Relaxed structures from a DFT study of these cases:
- bis(ethylbenzene)molybdenum adsorbed on a full inhibitor layer of (dimethylamino)trimethylsilane (bound by SiMe3(NMe2) + H* → SiC3H9* + C2H7N; 2.8 per nm²), less one molecule per cell, on amorphous SiO2 with 4.1 OH per nm²
- the reaction O-H* + Mo(PhEt)2 → O-Mo(PhEt)(PhEt·H)* (Mo(PhEt)2 = bis(ethylbenzene)molybdenum) at a full inhibitor layer of (dimethylamino)trimethylsilane (bound by SiMe3(NMe2) + H* → SiC3H9* + C2H7N; 2.8 per nm²), less one molecule per cell, on amorphous SiO2 with 4.1 OH per nm²
- bis(ethylbenzene)molybdenum adsorbed on a full inhibitor layer of (dimethylamino)trimethylsilane (bound by SiMe3(NMe2) + H* → SiC3H9* + C2H7N; 2.8 per nm²) on amorphous SiO2 with 4.1 OH per nm²
- the reaction O-H* + Mo(PhEt)2 → O-Mo(PhEt)(PhEt·H)* (Mo(PhEt)2 = bis(ethylbenzene)molybdenum) at a full inhibitor layer of (dimethylamino)trimethylsilane (bound by SiMe3(NMe2) + H* → SiC3H9* + C2H7N; 2.8 per nm²) on amorphous SiO2 with 4.1 OH per nm²

They can include metastable forms and reference structures, such as a clean host or a free molecule. Learned potentials proposed many of the starting structures, and made any amorphous part.

A slab (C25H56MoO60Si32), relaxed in r2SCAN+rVV10 with the first 34 atoms held:
174
Lattice="12.0481 0 0 -0.1842 12.0409 0 0 0 30" pbc="T T F"
H 6.495 8.504 6
H 1.397 2.37 6.221
H 5.891 4.253 6.189
H 11.44 11.547 6.236
O 0.269 11.591 6.618
O 0.771 2.226 6.933
O 8.161 3.645 7.092
H 10.633 4.226 7.212
Si 6.606 3.958 7.436
Si 6.571 8.685 7.449
Si 0.771 0.764 7.654
O 7.192 10.182 7.744
H 2.94 4.14 7.884
Si 9.444 3.98 8.027
O 5.941 2.668 8.148
O 7.549 7.546 8.092
O 5.076 8.57 8.086
O 2.237 0.405 8.21
O 6.488 5.182 8.481
O 9.145 0.083 8.704
O 11.695 0.874 8.784
O 9.067 5.368 8.81
O 3.884 10.753 8.875
O 9.703 2.679 8.951
Si 7.654 6.183 8.968
Si 7.948 10.878 9.001
Si 3.326 0.06 9.346
Si 10.2 1.178 9.301
Si 4.285 9.267 9.312
O 8.806 9.659 9.647
O 2.968 8.441 9.835
O 6.863 11.426 10.101
O 5.329 9.28 10.562
O 2.308 11.819 10.685
Si 3.013 4.302 9.33
O 3.031 5.897 9.464
O 4.471 1.162 9.661
Si 5.358 2.515 9.658
O 4.376 3.742 9.99
O 1.799 3.612 10.153
O 7.289 6.45 10.518
Si 2.858 7.023 10.578
O 6.543 2.635 10.765
O 10.34 1.093 10.906
Si 9.217 9.472 11.207
O 1.416 6.788 11.281
O 10.706 9.992 11.475
O 11.742 3.272 11.564
O 4.139 7.043 11.589
O 9.051 3.181 11.737
Si 1.31 3.326 11.674
O 9.007 7.956 11.702
Si 7.121 11.471 11.718
Si 10.457 2.365 11.916
Si 7.666 7.08 11.945
Si 4.97 8.412 11.923
Si 7.611 2.459 11.965
Si 1.995 0.298 12.129
O 7.904 0.875 12.074
O 8.213 10.366 12.087
O 1.976 1.932 12.209
O 0.307 11.838 12.356
O 6.411 7.973 12.529
O 1.716 4.585 12.647
Si 1.189 6.132 12.754
Si 11.394 10.626 12.795
O 5.922 11.204 12.778
O 3.987 9.262 12.882
O 7.97 5.962 13.062
O 2.738 11.628 13.258
O 10.692 1.857 13.421
O 7.108 2.874 13.448
O 11.729 6.138 13.352
O 0.228 9.396 13.371
O 1.953 7.214 13.715
O 10.29 11.279 13.804
Si 3.354 10.297 13.96
Si 1.147 8.496 14.358
Si 5.935 11.324 14.423
Si 10.231 0.715 14.473
H 4.317 3.582 14.625
Si 8.336 6.197 14.634
H 5.34 5.022 14.726
O 9.7 7.076 14.707
O 6.112 0.851 14.791
O 8.699 1.131 14.848
Si 7.295 1.942 14.78
H 6.647 7.626 14.843
Si 11.228 6.582 14.861
O 2.277 9.515 14.896
H 0.618 3.282 14.995
O 4.523 10.752 14.956
O 7.12 10.526 15.149
H 1.813 1.988 15.189
C 4.71 4.343 15.305
O 8.712 4.839 15.419
O 7.112 6.965 15.367
O 0.115 7.811 15.401
C 1.149 2.672 15.727
H 8.043 4.185 15.715
H 3.863 4.919 15.686
O 11.12 0.738 15.799
O 11.373 5.377 15.924
H 10.562 4.85 16
O 7.067 2.904 16.061
H 1.775 3.345 16.318
H 9.312 8.693 16.362
H 9.973 10.329 16.402
Si 5.639 3.565 16.716
H 4.367 1.427 16.8
Si -0.024 1.706 16.798
H 1.768 5.71 16.753
Si 7.529 10.352 16.773
C 9.239 9.66 16.858
H 3.386 7.612 17.039
H 9.994 3.097 17.119
H 6.244 8.245 17.187
H 8.459 0.63 17.35
H 1.44 12 17.393
C 4.608 2.231 17.5
H 5.264 9.688 17.5
H 6.711 0.458 17.553
H 6.76 5.615 17.553
C 6.265 9.257 17.591
C 2.273 5.864 17.7
H 11.1 7.588 17.721
H 0.651 9.501 17.718
C 7.484 11.989 17.665
H 3.668 2.687 17.826
C 10.816 2.757 17.757
C 0.918 0.586 17.944
C 3.178 6.941 17.866
H 9.525 9.53 17.905
C 6.256 4.753 17.994
H 11.282 3.641 18.197
H 5.085 1.799 18.382
H 0.062 11.97 18.502
H 10.366 2.175 18.566
H 5.429 5.126 18.602
C 11.585 7.883 18.642
C 0.448 8.968 18.64
H 1.494 1.17 18.669
H 1.294 4.182 18.669
H 6.962 4.241 18.654
H 6.498 9.184 18.658
H 7.622 11.791 18.733
C 1.991 5.004 18.795
H 10.25 5.591 18.857
C 3.776 7.168 19.131
H 8.603 7.401 19.327
H 4.455 8.001 19.265
Mo 1.535 7.141 19.42
C 10.257 6.091 19.829
C 11.314 7.158 19.828
C 1.1 9.341 19.842
H 1.81 10.16 19.841
C 2.593 5.213 20.065
H 8.105 5.915 20.136
C 8.875 6.687 20.108
C 3.487 6.305 20.221
H 3.257 2.518 20.288
H 10.498 5.333 20.58
C -0.053 7.522 21.019
C 0.857 8.61 21.029
H 1.315 3.874 21.117
H 8.866 7.217 21.063
C 3.331 3.101 21.208
C 2.334 4.262 21.199
H 3.947 6.483 21.187
H 4.356 3.471 21.282
H 11.816 6.958 21.929
H 1.38 8.872 21.942
H 3.149 2.43 22.049
H 2.392 4.808 22.145

A slab (C9H36O60Si32), relaxed in r2SCAN+rVV10 with the first 34 atoms held:
137
Lattice="12.0481 0 0 -0.1842 12.0409 0 0 0 27.5" pbc="T T F"
H 6.495 8.504 6
H 1.397 2.37 6.221
H 5.891 4.253 6.189
H 11.44 11.547 6.235
O 0.269 11.591 6.618
O 0.771 2.226 6.933
O 8.161 3.645 7.092
H 10.633 4.226 7.212
Si 6.606 3.958 7.436
Si 6.571 8.685 7.449
Si 0.771 0.764 7.654
O 7.192 10.182 7.743
H 2.94 4.14 7.884
Si 9.444 3.98 8.027
O 5.941 2.668 8.148
O 7.549 7.546 8.092
O 5.076 8.57 8.086
O 2.237 0.405 8.21
O 6.488 5.182 8.481
O 9.145 0.083 8.704
O 11.695 0.874 8.784
O 9.067 5.368 8.81
O 3.884 10.753 8.875
O 9.703 2.679 8.951
Si 7.654 6.183 8.968
Si 7.948 10.878 9
Si 3.326 0.06 9.347
Si 10.2 1.178 9.301
Si 4.285 9.267 9.312
O 8.806 9.659 9.647
O 2.968 8.441 9.835
O 6.863 11.426 10.101
O 5.329 9.28 10.562
O 2.308 11.819 10.685
Si 3.013 4.302 9.33
O 3.031 5.898 9.463
O 4.471 1.162 9.661
Si 5.357 2.516 9.658
O 4.376 3.742 9.99
O 1.798 3.612 10.153
O 7.289 6.451 10.516
Si 2.856 7.023 10.578
O 6.542 2.634 10.764
O 10.34 1.096 10.906
Si 9.219 9.474 11.206
O 1.414 6.785 11.28
O 10.706 10 11.476
O 11.742 3.275 11.564
O 4.138 7.042 11.589
O 9.048 3.183 11.74
Si 1.31 3.328 11.675
O 9.01 7.958 11.701
Si 7.121 11.471 11.718
Si 10.456 2.369 11.916
Si 7.671 7.079 11.943
Si 4.972 8.41 11.922
Si 7.608 2.459 11.966
Si 1.997 0.298 12.131
O 7.903 0.875 12.076
O 8.214 10.366 12.086
O 1.974 1.933 12.21
O 0.311 11.836 12.365
O 6.412 7.966 12.53
O 1.72 4.586 12.647
Si 1.189 6.133 12.757
Si 11.39 10.629 12.801
O 5.926 11.203 12.782
O 3.992 9.262 12.881
O 7.984 5.954 13.05
O 2.747 11.632 13.255
O 10.69 1.862 13.421
O 7.098 2.872 13.448
O 11.736 6.13 13.367
O 0.21 9.393 13.382
O 1.953 7.223 13.708
O 10.285 11.287 13.806
Si 3.357 10.297 13.957
Si 1.143 8.498 14.362
Si 5.941 11.317 14.426
Si 10.226 0.724 14.475
H 4.269 3.495 14.602
Si 8.351 6.174 14.623
H 5.239 4.969 14.703
O 9.708 7.057 14.713
O 6.113 0.844 14.799
Si 7.288 1.943 14.781
H 6.633 7.567 14.82
O 8.696 1.144 14.853
Si 11.241 6.574 14.879
O 2.273 9.523 14.888
H 0.635 3.241 15.026
O 4.526 10.748 14.956
O 7.127 10.519 15.152
H 1.885 2.01 15.272
C 4.634 4.268 15.283
O 8.725 4.81 15.399
O 7.112 6.924 15.354
O 0.125 7.807 15.414
H 8.046 4.177 15.713
H 3.761 4.813 15.653
O 11.107 0.75 15.804
C 1.169 2.661 15.781
O 11.391 5.371 15.941
H 10.584 4.841 16.019
O 7.042 2.909 16.061
H 1.732 3.373 16.388
H 9.269 8.6 16.381
H 9.96 10.221 16.399
Si 5.598 3.541 16.697
H 4.407 1.366 16.845
Si -0.004 1.662 16.822
Si 7.521 10.307 16.776
C 9.216 9.572 16.867
H 6.173 8.24 17.121
H 10.084 3.131 17.218
H 1.4 11.872 17.305
H 8.518 0.557 17.354
H 6.765 0.444 17.548
C 4.628 2.189 17.528
H 6.691 5.63 17.456
H 5.23 9.697 17.474
C 6.216 9.235 17.562
C 7.52 11.945 17.671
C 10.883 2.714 17.837
C 0.919 0.462 17.9
H 3.674 2.599 17.87
C 6.143 4.814 17.93
H 9.502 9.445 17.915
H 11.398 3.546 18.321
H 5.145 1.788 18.402
H 5.277 5.25 18.433
H 0.043 11.847 18.436
H 1.53 0.981 18.643
H 10.401 2.113 18.612
H 6.433 9.118 18.628
H 6.782 4.365 18.695
H 7.645 11.75 18.74

A slab (C25H56MoO60Si32), relaxed in r2SCAN+rVV10 with the first 34 atoms held:
174
Lattice="12.0481 0 0 -0.1842 12.0409 0 0 0 30" pbc="T T F"
H 6.495 8.504 6
H 1.397 2.37 6.221
H 5.891 4.253 6.189
H 11.44 11.547 6.236
O 0.269 11.591 6.618
O 0.771 2.226 6.933
O 8.161 3.645 7.092
H 10.633 4.226 7.212
Si 6.606 3.958 7.436
Si 6.571 8.685 7.449
Si 0.771 0.764 7.654
O 7.192 10.182 7.744
H 2.94 4.14 7.884
Si 9.444 3.98 8.027
O 5.941 2.668 8.148
O 7.549 7.546 8.092
O 5.076 8.57 8.086
O 2.237 0.405 8.21
O 6.488 5.182 8.481
O 9.145 0.083 8.704
O 11.695 0.874 8.784
O 9.067 5.368 8.81
O 3.884 10.753 8.875
O 9.703 2.679 8.951
Si 7.654 6.183 8.968
Si 7.948 10.878 9.001
Si 3.326 0.06 9.346
Si 10.2 1.178 9.301
Si 4.285 9.267 9.312
O 8.806 9.659 9.647
O 2.968 8.441 9.835
O 6.863 11.426 10.101
O 5.329 9.28 10.562
O 2.308 11.819 10.685
Si 3 4.314 9.331
O 2.983 5.906 9.49
O 4.465 1.168 9.662
Si 5.35 2.524 9.657
O 4.369 3.754 9.982
O 1.787 3.617 10.148
O 7.312 6.479 10.51
Si 2.827 7.034 10.608
O 6.53 2.642 10.768
O 10.342 1.114 10.906
Si 9.22 9.511 11.21
O 1.395 6.794 11.349
O 10.681 10.109 11.473
O 11.75 3.282 11.576
O 4.129 7.042 11.597
O 9.036 3.194 11.737
Si 1.319 3.339 11.677
O 9.052 7.993 11.704
Si 7.113 11.483 11.718
Si 10.45 2.389 11.916
Si 7.729 7.086 11.935
Si 4.999 8.391 11.92
Si 7.6 2.463 11.967
Si 2.019 0.326 12.119
O 7.913 0.882 12.059
O 8.193 10.371 12.1
O 2.026 1.957 12.194
O 0.315 11.928 12.363
O 6.436 7.923 12.528
O 1.739 4.584 12.662
Si 1.172 6.114 12.828
Si 11.412 10.704 12.786
O 5.911 11.236 12.781
O 4.034 9.251 12.893
O 8.133 5.927 12.964
O 0.29 9.459 13.249
O 2.768 11.629 13.225
O 10.676 1.883 13.419
O 7.066 2.844 13.448
O 11.777 6.031 13.561
O 1.935 7.237 13.753
Si 3.373 10.298 13.937
O 10.375 11.329 13.887
Si 1.115 8.553 14.306
Si 5.932 11.323 14.425
Si 10.229 0.783 14.504
H 4.414 3.096 14.524
Si 8.504 5.883 14.546
H 5.129 4.708 14.61
H 1.873 1.19 14.714
O 6.109 0.839 14.832
Si 7.286 1.941 14.794
O 8.672 1.103 14.852
O 9.728 6.895 14.88
H 6.589 6.961 14.918
O 2.273 9.539 14.859
O 8.972 4.417 15.026
O 4.518 10.755 14.964
Si 11.314 6.55 15.09
O 7.111 10.488 15.125
H 1.268 2.764 15.232
C 4.593 3.949 15.184
O 0.021 8.006 15.346
O 7.154 6.313 15.35
H 3.618 4.353 15.456
C 1.658 1.805 15.586
H 8.375 3.981 15.657
O 11.027 0.977 15.876
H 2.217 5.964 15.889
H 2.611 1.977 16.084
O 7.061 2.876 16.105
H 9.859 9.657 16.157
O 11.668 5.588 16.29
H 0.432 10.554 16.312
Si 0.416 0.972 16.681
Si 5.572 3.441 16.684
Si 7.507 10.257 16.733
H 9.727 11.29 16.817
C 9.349 10.272 16.902
H 4.506 1.203 17.025
C 2.237 6.017 16.97
H 7.312 7.79 17.016
H 2.221 8.192 16.989
H 5.723 8.559 17.044
C 0.682 11.255 17.108
H 2.047 3.866 17.188
H 9.247 5.58 17.178
H 10.08 7.873 17.329
H 1.751 11.155 17.316
H 6.385 5.664 17.441
C 6.767 8.669 17.355
H 7.334 0.579 17.49
C 4.72 2.081 17.635
C 2.146 7.282 17.568
C 2.113 4.812 17.704
H 5.719 11.62 17.777
C 6.81 11.626 17.784
C 5.904 4.803 17.898
H 9.619 9.91 17.897
H 3.778 2.467 18.034
H 0.126 10.942 17.996
H -0.002 2.954 18.114
C 10.232 7.188 18.15
C 9.432 5.921 18.194
C 0.17 1.888 18.277
H 4.955 5.131 18.333
Mo 0.309 6.07 18.273
H 6.784 8.673 18.449
H 5.33 1.768 18.485
H 10.157 3.862 18.687
H 6.534 4.435 18.713
H 8.45 6.055 18.676
H 11.361 1.474 18.817
H 3.961 9.33 18.838
H 7.129 11.457 18.818
H 1.052 1.775 18.916
C 10.301 4.918 18.892
C 2.036 7.349 18.992
C 2.014 4.87 19.118
H 1.478 9.393 19.089
C 10.954 7.619 19.25
H 11.316 8.637 19.333
H 1.987 3.965 19.71
C 2.096 6.143 19.738
C 2.066 8.683 19.675
C 3.496 9.211 19.818
C 11.017 5.274 20.03
C 11.337 6.652 20.227
H 3.504 10.182 20.317
H 4.114 8.521 20.397
H 11.66 3.311 20.541
H 1.597 8.605 20.661
H 2.001 6.203 20.817
C 11.456 4.258 21.045
H 11.883 6.953 21.11
H 0.336 4.579 21.527
H 9.446 3.705 21.645
C 10.371 4.056 22.105
H 10.151 4.991 22.624
H 10.684 3.32 22.848

A slab (C25H56MoO60Si32), relaxed in r2SCAN+rVV10 with the first 34 atoms held:
174
Lattice="12.0481 0 0 -0.1842 12.0409 0 0 0 30" pbc="T T F"
H 6.495 8.504 6
H 1.397 2.37 6.221
H 5.891 4.253 6.189
H 11.44 11.547 6.236
O 0.269 11.591 6.618
O 0.771 2.226 6.933
O 8.161 3.645 7.092
H 10.633 4.226 7.212
Si 6.606 3.958 7.436
Si 6.571 8.685 7.449
Si 0.771 0.764 7.654
O 7.192 10.182 7.744
H 2.94 4.14 7.884
Si 9.444 3.98 8.027
O 5.941 2.668 8.148
O 7.549 7.546 8.092
O 5.076 8.57 8.086
O 2.237 0.405 8.21
O 6.488 5.182 8.481
O 9.145 0.083 8.704
O 11.695 0.874 8.784
O 9.067 5.368 8.81
O 3.884 10.753 8.875
O 9.703 2.679 8.951
Si 7.654 6.183 8.968
Si 7.948 10.878 9.001
Si 3.326 0.06 9.346
Si 10.2 1.178 9.301
Si 4.285 9.267 9.312
O 8.806 9.659 9.647
O 2.968 8.441 9.835
O 6.863 11.426 10.101
O 5.329 9.28 10.562
O 2.308 11.819 10.685
Si 3 4.314 9.331
O 2.984 5.906 9.49
O 4.465 1.168 9.663
Si 5.35 2.524 9.657
O 4.369 3.754 9.982
O 1.786 3.618 10.148
O 7.311 6.48 10.509
Si 2.827 7.034 10.608
O 6.531 2.644 10.768
O 10.341 1.113 10.906
Si 9.22 9.512 11.21
O 1.396 6.795 11.349
O 10.681 10.11 11.472
O 11.751 3.281 11.577
O 4.129 7.042 11.597
O 9.037 3.194 11.739
Si 1.319 3.339 11.677
O 9.053 7.994 11.705
Si 7.112 11.484 11.718
Si 10.45 2.388 11.916
Si 7.73 7.086 11.934
Si 5 8.39 11.92
Si 7.6 2.465 11.967
Si 2.018 0.327 12.119
O 7.911 0.883 12.059
O 8.194 10.372 12.1
O 2.027 1.958 12.194
O 0.314 11.93 12.362
O 6.438 7.922 12.529
O 1.739 4.584 12.662
Si 1.173 6.115 12.828
Si 11.413 10.705 12.784
O 5.912 11.236 12.782
O 4.035 9.251 12.892
O 8.138 5.923 12.956
O 0.293 9.461 13.244
O 2.767 11.629 13.226
O 10.675 1.88 13.419
O 7.066 2.846 13.448
O 11.776 6.034 13.557
O 1.933 7.237 13.757
Si 3.372 10.298 13.937
O 10.376 11.326 13.888
Si 1.114 8.556 14.305
Si 5.929 11.327 14.426
Si 10.226 0.78 14.504
H 4.415 3.096 14.54
Si 8.511 5.869 14.537
H 5.144 4.702 14.606
H 1.853 1.205 14.712
O 6.107 0.844 14.831
O 8.669 1.1 14.848
Si 7.286 1.943 14.794
H 6.584 6.922 14.912
O 9.727 6.889 14.877
O 2.271 9.542 14.859
O 8.99 4.404 15.01
O 4.515 10.758 14.964
Si 11.314 6.552 15.085
O 7.108 10.495 15.13
H 1.259 2.776 15.249
C 4.604 3.955 15.19
O 7.157 6.28 15.343
O 0.015 8.011 15.34
H 3.634 4.369 15.462
C 1.647 1.812 15.592
H 8.405 3.973 15.656
O 11.02 0.976 15.877
H 2.226 5.961 15.885
H 2.606 1.975 16.085
O 7.07 2.875 16.108
H 9.856 9.747 16.207
O 11.676 5.592 16.285
H 0.417 10.56 16.311
Si 0.407 0.974 16.685
Si 5.585 3.449 16.689
Si 7.477 10.257 16.743
H 9.662 11.359 16.898
H 4.503 1.219 17.034
C 2.244 6.01 16.967
H 7.355 7.784 16.979
H 2.237 8.186 16.995
H 5.744 8.503 17.011
C 9.314 10.329 16.954
H 9.251 5.658 17.15
C 0.68 11.256 17.106
H 2.044 3.861 17.176
H 10.13 7.933 17.324
C 6.781 8.639 17.331
H 1.753 11.157 17.295
H 7.219 0.552 17.521
H 6.405 5.671 17.452
C 4.72 2.097 17.642
C 2.158 7.273 17.569
C 2.115 4.803 17.696
H 5.622 11.555 17.758
C 6.712 11.588 17.796
C 5.928 4.806 17.906
H 9.573 9.951 17.946
H 3.777 2.494 18.031
H 0.14 10.939 18.002
H -0.005 2.956 18.124
C 10.263 7.237 18.139
C 9.439 5.985 18.17
C 0.151 1.888 18.282
Mo 0.318 6.078 18.267
H 4.982 5.13 18.351
H 6.792 8.622 18.425
H 5.318 1.781 18.498
H 10.134 3.909 18.635
H 8.458 6.131 18.649
H 6.564 4.434 18.715
H 11.329 1.481 18.806
H 4.035 9.261 18.822
H 7.008 11.416 18.836
H 1.021 1.758 18.933
C 10.287 4.959 18.86
C 2.06 7.334 18.996
C 2.004 4.854 19.109
H 1.565 9.395 19.113
C 10.99 7.642 19.247
H 11.375 8.651 19.34
H 1.958 3.947 19.696
C 2.103 6.123 19.735
C 2.137 8.662 19.686
C 3.588 9.135 19.809
C 11.001 5.29 20.008
C 11.347 6.658 20.219
H 3.646 10.092 20.331
H 4.191 8.407 20.356
H 11.588 3.307 20.506
H 1.68 8.591 20.678
H 2.01 6.18 20.814
C 11.409 4.255 21.017
H 11.896 6.941 21.107
H 0.296 4.547 21.505
H 9.379 3.765 21.602
C 10.314 4.079 22.07
H 10.123 5.015 22.599
H 10.598 3.325 22.806
